Relaxed crystal structures

Cu5Sc3In2O10 (C2/m), relaxed in r2SCAN:
{"group": "C2/m", "cell": {"a": 5.642, "b": 16.265, "c": 6.02, "beta": 108.01}, "sites": [["Sc", "2a", 0, 0, 0], ["Sc", "4g", 0, 0.1998, 0], ["In", "4g", 0, 0.399, 0], ["Cu", "2d", 0, 0.5, 0.5], ["Cu", "4h", 0, 0.1007, 0.5], ["Cu", "4h", 0, 0.2965, 0.5], ["O", "4i", 0.3881, 0, 0.1821], ["O", "8j", 0.3889, 0.2028, 0.1809], ["O", "8j", 0.401, 0.4, 0.1809]]}

Cu5In2Al3O10 (C2/m), relaxed in r2SCAN:
{"group": "C2/m", "cell": {"a": 5.27, "b": 15.087, "c": 5.96, "beta": 107.25}, "sites": [["Al", "2a", 0, 0, 0], ["Al", "4g", 0, 0.1989, 0], ["In", "4g", 0, 0.3958, 0], ["Cu", "2d", 0, 0.5, 0.5], ["Cu", "4h", 0, 0.1003, 0.5], ["Cu", "4h", 0, 0.2894, 0.5], ["O", "4i", 0.363, 0, 0.1787], ["O", "8j", 0.3734, 0.212, 0.1755], ["O", "8j", 0.4227, 0.4002, 0.1756]]}

Sr2CuInO4 (P21/c), relaxed in r2SCAN:
{"group": "P2_1/c", "cell": {"a": 7.767, "b": 5.782, "c": 5.88, "beta": 95.3}, "sites": [["In", "2a", 0, 0, 0], ["Cu", "2b", 0.5, 0, 0], ["Sr", "4e", 0.2332, 0.4902, 0.9879], ["O", "4e", 0.9678, 0.2016, 0.2929], ["O", "4e", 0.2876, 0.0671, 0.0728]]}

Cu5Sc3In2O10 (P-1), relaxed in r2SCAN:
{"group": "P-1", "cell": {"a": 5.643, "b": 8.609, "c": 6.025, "alpha": 107.8, "beta": 80.96, "gamma": 109.13}, "sites": [["Sc", "1a", 0, 0, 0], ["Sc", "2i", 0.1998, 0.4, 0.0014], ["In", "2i", 0.399, 0.7984, 0], ["Cu", "1h", 0.5, 0.5, 0.5], ["Cu", "2i", 0.2892, 0.1006, 0.5018], ["Cu", "2i", 0.0894, 0.6972, 0.4997], ["O", "2i", 0.3155, 0.0364, 0.1829], ["O", "2i", 0.5201, 0.4414, 0.1809], ["O", "2i", 0.1137, 0.631, 0.1807], ["O", "2i", 0.7294, 0.8357, 0.1798], ["O", "2i", 0.929, 0.2359, 0.1813]]}

Lu3Cu5In2O10 (C2/m), relaxed in r2SCAN:
{"group": "C2/m", "cell": {"a": 5.88, "b": 16.973, "c": 6.053, "beta": 108.84}, "sites": [["Lu", "2a", 0, 0, 0], ["Lu", "4g", 0, 0.2004, 0], ["In", "4g", 0, 0.4011, 0], ["Cu", "2d", 0, 0.5, 0.5], ["Cu", "4h", 0, 0.0998, 0.5], ["Cu", "4h", 0, 0.3031, 0.5], ["O", "4i", 0.3993, 0, 0.1823], ["O", "8j", 0.397, 0.1976, 0.1822], ["O", "8j", 0.3894, 0.3998, 0.1822]]}

Cu5Sc3In2O10 (C2221), relaxed in r2SCAN:
{"group": "C222_1", "cell": {"a": 5.638, "b": 16.257, "c": 11.451}, "sites": [["Sc", "4b", 0, 0.1997, 0.25], ["Sc", "4b", 0, 0.3997, 0.25], ["Sc", "4b", 0, -0.0001, 0.25], ["In", "4b", 0, 0.5989, 0.25], ["In", "4b", 0, 0.8006, 0.25], ["Cu", "4a", 0.326, 0, 0], ["Cu", "8c", 0.3347, 0.1996, -0.0009], ["Cu", "8c", 0.3373, 0.4024, 0], ["O", "8c", 0.3282, 0.1997, 0.1585], ["O", "8c", 0.3292, 0.4025, 0.1595], ["O", "8c", 0.3292, 0.9971, 0.1595], ["O", "8c", 0.3414, 0.5998, 0.1595], ["O", "8c", 0.3413, 0.7997, 0.16]]}
